Relaxed structures from a DFT study of an O vacancy near the interface of amorphous SiO2 on amorphous InGaZnO4 (model 2)

They can include metastable forms and reference structures, such as a clean host or a free molecule. Learned potentials proposed many of the starting structures, and made any amorphous part.

A reaction's end (Ga20HIn20O149Si35Zn20, charge +1), relaxed in r2SCAN:
245
Lattice="11 0 0 0 11 0 0 0 26.7144" pbc="T T T"
O 1.336 6.966 0.013
In 0.001 9.08 0.002
O 6.912 1.277 0.077
In 8.313 5.514 0.12
O 3.502 9.072 0.143
Zn 8.915 1.056 0.289
O 7.187 3.769 0.584
Zn 10.553 3.396 0.656
Zn 5.768 10.953 0.728
O 6.799 6.83 0.75
O 6.835 9.392 1.075
Ga 2.507 10.523 1.088
O 9.781 10.524 1.092
O 9.903 7.769 1.216
Zn 2.737 7.598 1.29
Zn 0.041 6.255 1.643
Zn 2.361 2.603 1.662
O 3.997 6.23 1.694
O 4.223 0.01 1.764
O 9.372 2.311 1.832
O 1.438 9.16 1.796
O 0.97 4.079 1.906
O 9.279 5.285 2.022
O 1.676 0.879 2.126
In 8.777 9.048 2.344
Zn 10.645 0.788 2.376
In 5.78 6.594 2.573
In 7.563 2.97 2.851
O 1.446 6.767 2.918
H 6.702 10.143 2.909
O 3.507 3.3 2.993
In 2.88 5.259 3.224
O 7.495 7.632 3.411
Ga 4.405 10.253 3.449
O 6.833 5.077 3.638
Ga 1.535 8.522 3.616
In 0.057 3.699 3.734
Ga 8.649 5.852 3.716
O 3.475 8.71 3.667
O 8.899 10.652 3.702
O 6.263 10.27 3.761
Zn 4.982 2.427 3.891
O 0.212 1.7 4.132
Zn 1.994 0.927 4.268
O 9.153 3.991 4.401
O 4.468 6.234 4.423
O 3.952 0.674 4.496
O 9.913 6.796 4.628
O 0.975 10.046 4.581
Ga 7.58 0.09 5.037
O 1.574 4.631 5.036
Zn 10.296 0.224 5.08
Zn 6.87 8.305 5.141
Ga 5.786 5.093 5.295
Ga 3.69 7.703 5.431
O 1.754 7.773 5.509
O 4.633 3.583 5.569
O 8.793 1.259 5.864
O 5.053 8.98 5.86
Ga 2.802 3.605 6.079
O 8.07 9.505 6.077
O 2.358 1.797 6.23
In 0.195 6.354 6.166
O 6.566 6.654 6.207
O 6.3 0.854 6.324
In 9.097 3.269 6.435
O 7.093 4.191 6.382
Ga 1.118 9.477 6.435
In 4.365 0.036 6.517
O 0.056 10.976 6.912
O 3.91 6.737 7.032
Zn 6.147 2.714 7.249
O 9.554 5.28 7.226
O 2.741 9.848 7.221
Ga 0.93 1.494 7.428
O 10.936 3.031 7.446
Ga 7.738 5.763 7.35
O 10.838 8.354 7.414
Zn 5.503 7.754 7.521
Ga 9.012 8.869 7.537
Zn 8.005 0.598 7.637
O 2.834 4.13 7.834
O 8.048 2.435 8.209
O 1.054 6.119 8.198
O 8.186 7.423 8.315
Ga 2.948 5.957 8.352
O 4.409 0.652 8.559
Zn 0.009 4.511 8.724
O 8.43 10.136 8.787
Zn 3.348 2.547 8.85
O 5.401 3.078 8.985
O 5.415 8.827 9.022
O 1.699 1.439 9.097
O 7.175 5.274 9.09
Ga 0.65 7.858 9.225
In 3.504 9.755 9.179
O 2.562 7.785 9.554
O 4.153 5.778 9.791
Ga 8.709 6.219 9.811
Ga 8.608 2.775 9.91
Ga 5.634 4.656 9.925
O 0.523 9.622 10.021
O 9.96 1.535 10.148
Zn 9.84 10.584 10.092
O 9.487 4.442 10.21
O 10.305 7.135 10.229
In 5.247 1.359 10.432
In 6.976 8.941 10.352
Ga 0.699 2.01 10.51
O 3.693 2.697 10.828
O 1.035 3.841 10.8
O 7.34 2.176 11.131
Ga 3.686 7.109 11.119
O 3.494 10.64 11.062
O 7.872 7.142 11.185
O 6.083 10.656 11.309
O 8.7 9.756 11.535
Ga 2.725 3.951 11.652
In 1.571 10.145 11.748
O 5.889 4.761 11.753
O 5.31 7.901 11.83
Zn 10.583 4.696 11.941
O 0.907 1.131 12.096
O 2.981 5.716 12.231
In 9.652 7.971 12.263
O 2.72 8.3 12.281
In 7.598 0.413 12.481
Zn 6.902 3.416 12.695
O 10.791 6.335 12.845
In 6.685 6.427 12.778
In 4.389 9.669 12.768
Zn 1.476 7.076 13.18
O 0.308 9.093 13.293
O 2.58 3.442 13.416
O 6.17 1.863 13.501
O 8.073 4.757 13.536
O 10.336 3.486 13.605
O 8.999 0.743 13.846
O 8.16 7.598 13.833
O 2.446 10.516 13.8
In 0.947 2.122 13.897
O 5.633 10.495 14.177
In 3.464 5.091 14.267
O 5.272 6.249 14.401
Si 1.141 9.877 14.487
Si 9.169 4.115 14.58
Si 5.613 1.007 14.771
O 0.175 0.094 15.001
Si 9.531 0.003 15.148
O 2.174 6.524 15.075
O 4.149 1.533 15.235
O 8.976 9.512 15.33
O 8.297 3.041 15.43
Si 8.17 8.125 15.365
O 4.027 8.261 15.614
O 1.645 2.497 15.736
O 9.854 5.033 15.748
Si 5.298 7.257 15.709
O 6.603 8.166 15.803
O 1.436 8.931 15.754
O 6.6 1.165 16.059
Si 3.17 2.424 16.143
Si 2.524 7.784 16.056
O 3.891 3.993 16.151
O 9.193 0.804 16.5
Si 7.989 1.876 16.502
O 8.871 7.252 16.509
O 5.087 6.236 16.949
Si 9.408 5.85 17.081
Si 4.659 4.756 17.428
O 2.552 7.52 17.633
O 3.185 1.959 17.676
O 5.934 3.91 17.853
O 8.251 5.086 17.916
O 7.986 2.441 18.011
O 10.579 6.176 18.149
O 0.772 0.771 18.392
Si 7.411 3.852 18.523
O 3.647 4.826 18.657
Si 2.034 1.765 18.787
Si 2.586 7.91 19.205
O 9.889 9.758 19.227
O 1.401 3.173 19.262
Si 10.864 0.045 19.538
O 2.993 9.448 19.468
Si 10.865 6.537 19.712
O 1.145 7.512 19.794
O 2.903 1.075 19.973
O 3.665 7.035 20.011
O 7.371 3.881 20.133
Si 3.798 5.442 20.159
O 9.915 1.129 20.306
O 9.696 7.415 20.43
O 0.114 5.132 20.5
Si 2.556 10.601 20.53
Si 9.296 8.979 20.57
O 0.957 10.517 20.628
Si 1.253 3.982 20.657
O 5.246 5.219 20.767
O 7.701 9.025 20.918
O 2.643 4.736 21.032
Si 6.492 4.424 21.383
Si 9.36 0.59 21.74
O 7.737 0.523 21.825
O 0.975 2.862 21.794
O 9.803 9.983 21.803
O 3.179 10.475 21.99
O 5.88 3.192 22.236
Si 7.233 9.991 22.165
O 7.339 5.433 22.289
O 5.642 9.818 22.258
O 9.977 1.531 22.897
Si 4.415 10.547 22.998
Si 0.412 2.24 23.162
O 4.92 1.024 23.407
O 9.623 5 23.448
O 8.78 7.403 23.394
Si 8.25 5.873 23.547
Si 5.321 2.567 23.594
O 7.828 9.742 23.666
O 1.293 1.156 24.012
O 3.942 3.273 24.153
O 0.434 3.425 24.252
O 3.922 9.814 24.346
O 0.969 5.947 24.36
Si 8.855 8.694 24.369
Si 10.778 4.856 24.537
O 6.456 2.79 24.746
O 10.312 9.203 24.787
O 7.532 5.633 24.947
O 3.238 7.276 24.915
Si 4.024 8.613 25.402
Si 2.098 6.262 25.474
Si 1.124 1.222 25.634
O 5.607 8.33 25.583
Si 3.449 3.399 25.681
O 8.185 8.298 25.816
O 2.806 4.851 25.94
O 10.233 4.854 26.088
O 10.707 1.745 26.228
O 2.322 2.289 26.216
O 1.482 10.761 26.244
Si 6.331 2.777 26.365
Si 6.814 8.216 26.627
O 4.716 2.996 26.653

A reaction's end (Ga20HIn20O149Si35Zn20, charge +1), relaxed in r2SCAN:
245
Lattice="11 0 0 0 11 0 0 0 26.7144" pbc="T T T"
O 6.944 1.318 0.082
In 8.341 5.546 0.079
In 0.021 9.037 0.072
O 3.58 9.001 0.132
Zn 8.961 1.127 0.255
O 7.237 3.781 0.573
Zn 10.595 3.516 0.73
O 6.729 6.764 0.709
Zn 5.875 10.971 0.795
O 6.804 9.324 0.903
Ga 2.65 10.471 1.068
O 9.746 10.565 1.107
Zn 2.675 7.523 1.224
O 9.828 7.861 1.352
Zn 2.47 2.619 1.649
O 3.952 6.179 1.669
O 1.487 9.196 1.797
O 4.324 10.968 1.792
O 9.41 2.289 1.872
O 1.038 4.026 2.003
O 9.227 5.255 2.016
Zn 10.907 0.832 2.137
O 1.846 0.87 2.111
Zn 10.761 6.514 2.302
In 8.484 9.127 2.255
In 5.727 6.561 2.544
In 7.534 2.971 2.8
O 1.526 6.849 2.921
O 3.577 3.304 3.014
H 8.893 0.498 3.089
In 2.836 5.225 3.201
O 7.497 7.541 3.396
Ga 4.639 10.243 3.485
O 6.75 5.024 3.629
Ga 1.66 8.617 3.611
Ga 8.53 5.781 3.715
O 3.565 8.761 3.706
O 8.947 10.724 3.678
In 0.015 3.67 3.769
O 6.444 10.162 3.783
Zn 5.011 2.404 3.917
O 0.262 1.663 4.049
Zn 2.064 0.903 4.229
O 9.076 3.922 4.379
O 4.434 6.229 4.414
O 10.083 6.547 4.382
O 4.02 0.665 4.498
O 1.002 10.077 4.599
Ga 7.44 0.081 5.087
Zn 10.332 0.331 5.115
O 1.563 4.622 5.052
Zn 6.792 8.385 5.057
Ga 5.736 5.113 5.309
Ga 3.701 7.704 5.439
O 1.769 7.791 5.512
O 4.631 3.57 5.611
O 8.726 1.249 5.821
O 5.028 8.993 5.941
O 8.144 9.485 5.982
Ga 2.797 3.596 6.09
In 0.237 6.339 6.114
O 2.361 1.78 6.23
O 6.58 6.689 6.152
O 6.26 0.86 6.424
In 9.04 3.27 6.425
O 7.059 4.219 6.393
Ga 1.103 9.486 6.436
In 4.304 0.06 6.538
O 0.03 10.989 6.927
O 3.935 6.694 7.026
O 9.544 5.314 7.13
Zn 6.094 2.745 7.252
Ga 7.726 5.795 7.324
O 2.7 9.864 7.258
Ga 0.923 1.503 7.431
O 10.909 3.034 7.394
O 10.82 8.346 7.375
Zn 5.516 7.753 7.519
Ga 8.997 8.883 7.503
Zn 7.982 0.622 7.651
O 2.805 4.121 7.848
O 8.038 2.457 8.203
O 1.044 6.12 8.17
O 8.178 7.437 8.297
Ga 2.943 5.957 8.353
O 4.375 0.652 8.591
Zn 10.983 4.519 8.668
O 8.417 10.141 8.76
Zn 3.334 2.55 8.874
O 5.39 3.082 9.006
O 5.401 8.796 9.046
O 1.674 1.46 9.101
O 7.167 5.293 9.071
Ga 0.639 7.853 9.201
In 3.5 9.74 9.192
O 2.549 7.764 9.543
O 4.142 5.769 9.8
Ga 8.696 6.233 9.798
Ga 8.602 2.783 9.906
Ga 5.637 4.667 9.923
O 0.52 9.618 10.002
O 9.946 1.534 10.139
Zn 9.835 10.58 10.064
O 9.49 4.451 10.169
O 10.294 7.141 10.211
In 5.231 1.355 10.447
In 6.963 8.943 10.361
Ga 0.68 2.014 10.521
O 3.673 2.678 10.848
O 1.027 3.837 10.818
O 7.339 2.183 11.13
Ga 3.679 7.098 11.125
O 3.486 10.626 11.075
O 7.863 7.143 11.181
O 6.081 10.657 11.317
O 8.699 9.758 11.515
Ga 2.716 3.944 11.665
In 1.557 10.136 11.743
O 5.889 4.763 11.75
O 5.298 7.894 11.847
Zn 10.578 4.702 11.924
O 0.888 1.118 12.098
O 2.977 5.707 12.243
In 9.644 7.973 12.254
O 2.701 8.288 12.273
In 7.605 0.42 12.469
Zn 6.888 3.413 12.7
O 10.778 6.337 12.833
In 6.679 6.426 12.782
In 4.371 9.659 12.784
Zn 1.468 7.062 13.179
O 0.296 9.088 13.29
O 2.57 3.433 13.428
O 6.156 1.852 13.495
O 8.068 4.761 13.522
O 10.329 3.489 13.592
O 9.009 0.748 13.831
O 8.154 7.602 13.828
O 2.439 10.503 13.798
In 0.93 2.118 13.896
O 5.619 10.484 14.188
In 3.458 5.077 14.278
O 5.271 6.225 14.409
Si 1.134 9.867 14.486
Si 9.161 4.116 14.566
Si 5.602 0.999 14.771
O 0.169 0.082 15.003
Si 9.525 0.007 15.14
O 2.166 6.513 15.073
O 4.139 1.523 15.24
O 8.943 9.527 15.32
O 8.28 3.039 15.402
Si 8.169 8.123 15.362
O 4.027 8.242 15.614
O 1.626 2.473 15.738
O 9.843 5.024 15.743
Si 5.295 7.233 15.717
O 1.434 8.92 15.75
O 6.608 8.13 15.821
O 6.595 1.164 16.054
Si 3.149 2.403 16.149
Si 2.52 7.772 16.055
O 3.865 3.975 16.16
O 9.191 0.816 16.486
Si 7.983 1.882 16.487
O 8.916 7.269 16.493
O 5.07 6.213 16.955
Si 9.393 5.848 17.072
Si 4.633 4.736 17.436
O 2.545 7.507 17.631
O 3.161 1.932 17.68
O 5.9 3.882 17.867
O 8.187 5.111 17.862
O 7.99 2.461 17.99
O 10.547 6.126 18.169
O 0.751 0.749 18.422
Si 7.393 3.861 18.503
O 3.614 4.818 18.659
Si 2.021 1.739 18.805
Si 2.566 7.894 19.205
O 1.396 3.15 19.282
O 9.876 9.735 19.266
O 2.978 9.43 19.468
Si 10.854 0.02 19.575
Si 10.85 6.507 19.724
O 1.118 7.5 19.778
O 2.898 1.049 19.985
O 3.635 7.019 20.024
O 7.388 3.897 20.111
Si 3.787 5.428 20.161
O 9.911 1.096 20.361
O 9.682 7.382 20.446
O 0.126 5.113 20.522
Si 2.553 10.575 20.543
Si 9.293 8.947 20.608
Si 1.259 3.957 20.679
O 5.253 5.22 20.729
O 0.956 10.49 20.653
O 7.7 9.003 20.964
O 2.655 4.705 21.05
Si 6.507 4.448 21.358
Si 9.385 0.546 21.803
O 0.986 2.833 21.814
O 9.816 9.935 21.847
O 7.765 0.488 21.92
O 3.182 10.436 21.999
O 5.908 3.227 22.231
O 7.356 5.477 22.238
Si 7.242 9.956 22.225
O 5.649 9.832 22.303
O 10.025 1.477 22.954
Si 4.413 10.577 23.009
Si 0.45 2.214 23.195
O 4.875 1.082 23.349
O 9.61 4.9 23.416
O 8.889 7.341 23.398
Si 8.275 5.833 23.516
Si 5.322 2.606 23.58
O 7.827 9.644 23.716
O 1.348 1.157 24.059
O 3.968 3.349 24.146
O 0.466 3.408 24.273
O 0.919 5.953 24.293
Si 8.894 8.62 24.394
O 3.953 9.893 24.394
Si 10.769 4.828 24.515
O 6.462 2.772 24.735
O 3.197 7.33 24.773
O 7.53 5.579 24.901
O 10.3 9.206 24.869
Si 4.032 8.601 25.347
Si 2.05 6.348 25.38
O 5.603 8.208 25.434
Si 1.206 1.25 25.683
Si 3.47 3.504 25.671
O 8.205 8.103 25.8
O 2.777 4.943 25.893
O 10.221 4.838 26.059
O 2.39 2.351 26.229
O 10.812 1.783 26.339
O 1.555 10.786 26.285
Si 6.35 2.813 26.353
Si 6.77 8.106 26.515
O 4.749 3.121 26.644
O 1.312 7.13 26.59

A reaction's end (Ga20HIn20O149Si35Zn20, charge +1), relaxed in r2SCAN:
245
Lattice="11 0 0 0 11 0 0 0 26.7144" pbc="T T T"
O 6.982 1.285 0.14
In 8.367 5.503 0.111
In 10.985 9.023 0.081
Zn 9.076 1.113 0.155
O 3.591 9.029 0.154
Zn 10.782 3.486 0.598
O 7.313 3.718 0.557
O 6.736 6.718 0.738
Zn 5.862 10.916 0.767
O 6.782 9.276 0.972
O 9.752 10.56 1.044
Ga 2.606 10.498 1.078
Zn 2.642 7.55 1.22
O 9.785 7.909 1.413
Zn 2.474 2.544 1.703
O 3.928 6.228 1.677
O 4.296 0.042 1.766
O 9.605 2.342 1.793
O 1.472 9.188 1.789
O 1.099 4.028 1.99
O 9.224 5.278 2.065
O 1.747 0.843 2.156
In 8.495 9.237 2.338
Zn 10.727 0.714 2.35
Zn 10.709 6.586 2.378
In 5.659 6.718 2.563
In 7.736 2.607 2.674
O 3.668 3.359 2.917
O 1.494 6.863 2.958
In 2.796 5.221 3.176
O 7.451 7.519 3.44
Ga 4.605 10.297 3.449
H 6.455 4.196 3.536
Ga 1.647 8.632 3.607
In 10.916 3.663 3.652
Ga 8.495 5.789 3.737
O 3.547 8.81 3.703
O 8.95 10.795 3.658
O 6.596 5.137 3.764
O 6.393 10.143 3.789
O 0.226 1.706 4.141
Zn 4.864 2.43 4.057
Zn 1.994 0.892 4.267
O 9.007 3.952 4.375
O 4.358 6.302 4.407
O 10.022 6.604 4.421
O 3.969 0.686 4.5
O 0.986 10.07 4.605
Ga 7.524 0.12 4.956
O 1.477 4.622 5.029
Zn 10.258 0.286 5.091
Zn 6.769 8.444 5.079
Ga 3.661 7.744 5.447
O 4.476 3.646 5.63
Ga 5.46 5.277 5.601
O 1.766 7.798 5.558
O 8.714 1.303 5.835
O 4.973 8.998 5.99
O 8.084 9.542 6.04
Ga 2.645 3.602 6.125
In 0.207 6.322 6.108
O 6.569 6.772 6.202
O 6.236 0.916 6.322
O 2.311 1.772 6.25
In 9.013 3.305 6.43
O 6.929 4.283 6.43
Ga 1.074 9.491 6.448
In 4.313 0.063 6.536
O 10.976 10.976 6.919
O 4.026 6.53 6.965
O 9.501 5.32 7.121
Zn 6.118 2.724 7.286
Ga 7.703 5.817 7.342
O 2.674 9.892 7.259
Ga 0.863 1.486 7.437
O 10.884 3.04 7.425
O 10.796 8.345 7.383
Ga 8.98 8.898 7.516
Zn 7.949 0.6 7.581
Zn 5.498 7.786 7.551
O 2.722 4.107 7.892
O 1.037 6.12 8.146
O 8.017 2.448 8.196
Ga 2.943 5.952 8.347
O 8.174 7.454 8.333
O 4.391 0.653 8.585
Zn 0.056 4.489 8.722
O 8.389 10.161 8.771
Zn 3.32 2.522 8.865
O 5.368 3.086 9.017
O 1.656 1.427 9.094
O 7.169 5.298 9.091
O 5.358 8.786 9.088
Ga 0.633 7.848 9.185
In 3.466 9.765 9.193
O 2.556 7.749 9.481
O 4.148 5.769 9.789
Ga 8.708 6.224 9.808
Ga 8.601 2.775 9.893
Ga 5.641 4.665 9.932
O 0.526 9.613 9.992
O 9.945 1.53 10.138
Zn 9.834 10.577 10.052
O 9.489 4.441 10.176
O 10.311 7.125 10.217
In 6.978 8.942 10.346
In 5.23 1.359 10.457
Ga 0.681 2.001 10.521
O 3.642 2.652 10.846
O 1.021 3.837 10.789
O 7.338 2.18 11.124
Ga 3.692 7.096 11.108
O 3.478 10.637 11.075
O 7.869 7.14 11.187
O 6.081 10.65 11.312
O 8.709 9.753 11.513
Ga 2.711 3.945 11.651
In 1.547 10.136 11.744
O 5.88 4.755 11.759
Zn 10.567 4.691 11.927
O 5.299 7.886 11.855
O 0.884 1.118 12.103
O 2.982 5.706 12.227
O 2.693 8.284 12.228
In 9.646 7.965 12.26
In 7.61 0.413 12.46
Zn 6.897 3.408 12.698
O 10.78 6.325 12.835
In 6.68 6.423 12.784
In 4.374 9.655 12.771
Zn 1.475 7.052 13.157
O 0.299 9.079 13.288
O 2.552 3.441 13.416
O 6.163 1.845 13.486
O 8.069 4.756 13.525
O 10.325 3.482 13.595
O 9.007 0.738 13.831
O 8.156 7.596 13.832
O 2.444 10.482 13.795
In 0.928 2.116 13.902
O 5.619 10.479 14.18
In 3.46 5.072 14.27
O 5.27 6.223 14.408
Si 1.135 9.857 14.486
Si 9.162 4.114 14.572
Si 5.607 0.993 14.763
O 0.173 0.077 14.996
O 2.166 6.511 15.058
Si 9.527 10.999 15.139
O 4.144 1.525 15.223
O 8.955 9.515 15.325
O 8.284 3.037 15.411
Si 8.166 8.12 15.364
O 4.022 8.239 15.612
O 1.637 2.474 15.739
O 9.847 5.026 15.742
Si 5.293 7.235 15.714
O 6.6 8.14 15.81
O 1.427 8.912 15.752
O 6.598 1.158 16.048
Si 3.161 2.399 16.146
Si 2.516 7.763 16.05
O 3.876 3.972 16.156
O 9.194 0.809 16.484
Si 7.985 1.874 16.49
O 8.891 7.256 16.501
O 5.077 6.215 16.953
Si 9.401 5.845 17.075
Si 4.649 4.734 17.43
O 2.541 7.489 17.625
O 3.179 1.909 17.67
O 5.924 3.885 17.849
O 8.222 5.091 17.886
O 7.991 2.442 17.997
O 10.564 6.149 18.156
O 0.762 0.742 18.42
Si 7.406 3.849 18.51
O 3.641 4.804 18.66
Si 2.037 1.727 18.796
Si 2.579 7.884 19.197
O 1.421 3.149 19.252
O 9.887 9.73 19.27
O 2.986 9.423 19.452
Si 10.866 0.014 19.576
Si 10.862 6.506 19.718
O 1.139 7.486 19.788
O 2.91 1.038 19.981
O 3.661 7.015 20.005
O 7.383 3.885 20.118
Si 3.801 5.424 20.16
O 9.926 1.089 20.366
O 9.697 7.379 20.449
O 0.124 5.097 20.496
Si 2.566 10.561 20.537
Si 1.268 3.952 20.649
Si 9.308 8.944 20.615
O 0.969 10.48 20.65
O 5.254 5.208 20.756
O 2.652 4.714 21.036
O 7.716 9.003 20.974
Si 6.512 4.433 21.373
Si 9.411 0.541 21.814
O 1.001 2.814 21.768
O 7.791 0.489 21.937
O 9.835 9.928 21.855
O 3.195 10.404 21.991
O 5.925 3.207 22.245
Si 7.259 9.958 22.234
O 7.358 5.458 22.258
O 5.666 9.835 22.299
O 10.067 1.469 22.959
Si 4.42 10.56 23.007
Si 0.493 2.219 23.169
O 4.856 1.072 23.343
O 9.632 4.913 23.401
O 8.868 7.338 23.411
Si 8.283 5.821 23.532
Si 5.335 2.582 23.59
O 7.828 9.646 23.732
O 1.423 1.173 24.014
O 0.525 3.439 24.216
O 4.002 3.353 24.167
O 0.953 5.972 24.279
Si 8.886 8.612 24.41
O 3.978 9.874 24.396
Si 10.804 4.843 24.484
O 6.487 2.694 24.742
O 3.224 7.326 24.812
O 7.561 5.549 24.927
O 10.3 9.191 24.867
Si 2.064 6.345 25.393
Si 4.052 8.604 25.377
O 5.62 8.205 25.483
Si 1.252 1.239 25.636
Si 3.5 3.5 25.693
O 8.212 8.103 25.827
O 2.784 4.933 25.908
O 10.262 4.843 26.034
O 10.829 1.799 26.187
O 2.416 2.338 26.233
O 1.57 10.786 26.263
Si 6.384 2.772 26.359
O 1.3 7.124 26.591
Si 6.789 8.074 26.563
O 4.791 3.117 26.651

A reaction's end (Ga20HIn20O149Si35Zn20, charge +1), relaxed in r2SCAN:
245
Lattice="11 0 0 0 11 0 0 0 26.7144" pbc="T T T"
In 8.383 5.686 0.058
In 10.985 9.024 0.086
Zn 9.007 1.129 0.233
O 6.947 1.392 0.199
O 3.556 9.037 0.161
Zn 10.718 3.485 0.621
O 7.23 3.881 0.554
O 6.705 6.812 0.715
Zn 5.848 0.016 0.84
O 6.812 9.387 0.909
O 9.732 10.546 1.042
Ga 2.568 10.501 1.107
Zn 2.662 7.544 1.229
O 9.742 7.827 1.346
Zn 2.377 2.547 1.694
O 3.937 6.193 1.663
O 4.26 0.029 1.803
O 9.503 2.367 1.796
O 1.452 9.171 1.813
O 1.03 4.06 2.002
O 9.089 5.272 2.072
O 1.677 0.839 2.163
Zn 10.717 6.552 2.345
In 8.493 9.231 2.307
Zn 10.62 0.722 2.425
In 5.706 6.589 2.545
In 7.861 3.365 2.601
O 1.499 6.835 2.941
O 3.537 3.292 2.986
In 2.824 5.221 3.174
H 6.457 2.249 3.331
O 7.451 7.576 3.421
Ga 4.624 10.244 3.467
O 6.744 5.022 3.624
Ga 1.662 8.602 3.627
O 3.575 8.741 3.686
O 6.438 10.198 3.727
O 9.048 10.718 3.674
In 0.05 3.668 3.784
Ga 8.488 5.93 3.789
Zn 4.846 2.381 4.016
O 0.237 1.694 4.185
Zn 2.016 0.879 4.25
O 9.107 3.99 4.386
O 4.433 6.216 4.402
O 10.065 6.648 4.406
O 3.975 0.632 4.51
O 1.038 10.063 4.622
Ga 7.584 0.087 4.93
Zn 10.304 0.239 5.134
O 1.553 4.646 5.066
Zn 6.779 8.433 5.078
Ga 5.727 5.106 5.316
Ga 3.707 7.684 5.436
O 1.786 7.779 5.527
O 4.593 3.589 5.609
O 8.746 1.269 5.823
O 5.028 8.974 5.934
O 8.109 9.514 6.029
Ga 2.764 3.615 6.123
In 0.233 6.346 6.13
O 6.599 6.678 6.131
O 2.366 1.797 6.247
O 6.276 0.883 6.315
In 9.061 3.259 6.43
O 7.056 4.201 6.38
In 4.363 0.031 6.537
Ga 1.128 9.481 6.457
O 0.042 10.97 6.945
O 3.958 6.664 7.018
O 9.547 5.306 7.106
Zn 6.13 2.711 7.258
Ga 7.734 5.78 7.313
O 2.731 9.863 7.261
Ga 0.924 1.496 7.428
O 10.919 3.033 7.427
O 10.827 8.338 7.378
Zn 5.533 7.728 7.518
Ga 9.003 8.879 7.51
Zn 7.933 0.573 7.574
O 2.794 4.128 7.879
O 8.037 2.416 8.195
O 1.048 6.119 8.179
O 8.187 7.423 8.289
Ga 2.952 5.971 8.363
O 4.424 0.64 8.585
Zn 0.042 4.497 8.715
O 8.407 10.139 8.762
Zn 3.348 2.533 8.864
O 5.392 3.083 8.993
O 5.415 8.785 9.033
O 1.692 1.44 9.096
O 7.177 5.279 9.057
Ga 0.642 7.847 9.206
In 3.521 9.739 9.194
O 2.558 7.759 9.535
O 4.161 5.777 9.798
Ga 8.7 6.219 9.792
Ga 8.609 2.761 9.889
Ga 5.646 4.663 9.914
O 0.515 9.607 10.003
O 9.96 1.527 10.139
Zn 9.832 10.579 10.053
O 9.49 4.436 10.169
O 10.298 7.127 10.211
In 6.98 8.946 10.347
In 5.258 1.364 10.444
Ga 0.695 1.999 10.513
O 3.683 2.671 10.841
O 1.03 3.833 10.793
O 7.346 2.172 11.125
Ga 3.688 7.094 11.127
O 3.485 10.619 11.072
O 7.864 7.136 11.17
O 6.081 10.65 11.31
O 8.704 9.754 11.515
Ga 2.721 3.937 11.653
O 5.904 4.755 11.74
In 1.557 10.127 11.738
O 5.301 7.893 11.848
Zn 10.572 4.688 11.923
O 0.898 1.115 12.095
O 2.981 5.699 12.233
In 9.646 7.965 12.248
O 2.702 8.28 12.268
In 7.6 0.405 12.474
Zn 6.905 3.409 12.693
O 10.78 6.326 12.828
In 6.681 6.422 12.775
In 4.373 9.656 12.78
Zn 1.468 7.054 13.174
O 0.296 9.082 13.284
O 2.564 3.429 13.416
O 6.158 1.856 13.491
O 8.072 4.757 13.528
O 10.331 3.483 13.595
O 9.002 0.74 13.836
O 8.156 7.596 13.821
O 2.44 10.495 13.795
In 0.931 2.11 13.894
O 5.625 10.488 14.178
In 3.454 5.071 14.271
O 5.267 6.222 14.399
Si 1.132 9.861 14.48
Si 9.166 4.113 14.573
Si 5.604 1.001 14.766
O 0.168 0.077 14.997
O 2.162 6.506 15.07
Si 9.524 10.997 15.141
O 4.14 1.522 15.235
O 8.951 9.513 15.321
O 8.289 3.034 15.411
Si 8.163 8.117 15.355
O 4.02 8.239 15.603
O 1.629 2.477 15.733
O 9.847 5.023 15.749
Si 5.29 7.233 15.704
O 1.426 8.912 15.745
O 6.597 8.138 15.798
Si 2.514 7.767 16.05
O 6.595 1.162 16.05
Si 3.152 2.403 16.146
O 3.869 3.975 16.155
O 9.19 0.804 16.489
Si 7.985 1.874 16.49
O 8.884 7.253 16.494
O 5.072 6.216 16.946
Si 9.392 5.845 17.078
Si 4.641 4.738 17.428
O 2.541 7.509 17.627
O 3.16 1.932 17.676
O 5.912 3.885 17.849
O 8.211 5.091 17.889
O 7.986 2.444 17.997
O 10.549 6.156 18.164
O 0.743 0.763 18.422
Si 7.394 3.847 18.51
O 3.628 4.817 18.656
Si 2.016 1.75 18.799
Si 2.569 7.902 19.199
O 1.396 3.166 19.267
O 9.866 9.754 19.274
O 2.979 9.44 19.461
Si 10.85 0.034 19.58
Si 10.849 6.526 19.722
O 1.125 7.507 19.783
O 2.891 1.061 19.981
O 3.647 7.028 20.008
O 7.362 3.872 20.119
Si 3.788 5.436 20.156
O 9.914 1.112 20.372
O 9.683 7.402 20.449
O 0.114 5.123 20.511
Si 2.553 10.584 20.538
Si 9.29 8.966 20.619
O 0.956 10.495 20.649
Si 1.252 3.972 20.664
O 5.243 5.218 20.747
O 2.643 4.726 21.038
O 7.698 9.024 20.981
Si 6.497 4.441 21.368
Si 9.393 0.564 21.817
O 0.986 2.844 21.795
O 7.772 0.51 21.937
O 9.819 9.951 21.858
O 3.188 10.446 21.99
O 7.361 5.475 22.228
Si 7.241 9.98 22.242
O 5.904 3.238 22.269
O 5.649 9.851 22.33
O 10.041 1.494 22.965
Si 4.4 10.59 23.022
Si 0.467 2.239 23.19
O 4.862 1.094 23.37
O 9.623 4.928 23.401
O 8.864 7.358 23.386
Si 8.274 5.841 23.505
Si 5.313 2.612 23.614
O 7.83 9.671 23.733
O 1.384 1.185 24.04
O 3.964 3.358 24.186
O 0.496 3.452 24.248
O 0.926 5.994 24.289
Si 8.884 8.625 24.393
O 3.912 9.909 24.398
Si 10.783 4.862 24.498
O 6.453 2.758 24.775
O 3.205 7.343 24.817
O 7.543 5.576 24.895
O 10.299 9.179 24.869
Si 2.043 6.366 25.398
Si 4.013 8.639 25.377
O 5.592 8.28 25.454
Si 1.206 1.245 25.663
Si 3.456 3.515 25.709
O 8.185 8.099 25.798
O 2.745 4.949 25.915
O 10.234 4.873 26.05
O 10.786 1.802 26.223
O 2.376 2.351 26.255
O 1.538 10.79 26.282
Si 6.342 2.851 26.389
Si 6.757 8.167 26.537
O 1.291 7.138 26.606
O 4.743 3.158 26.681
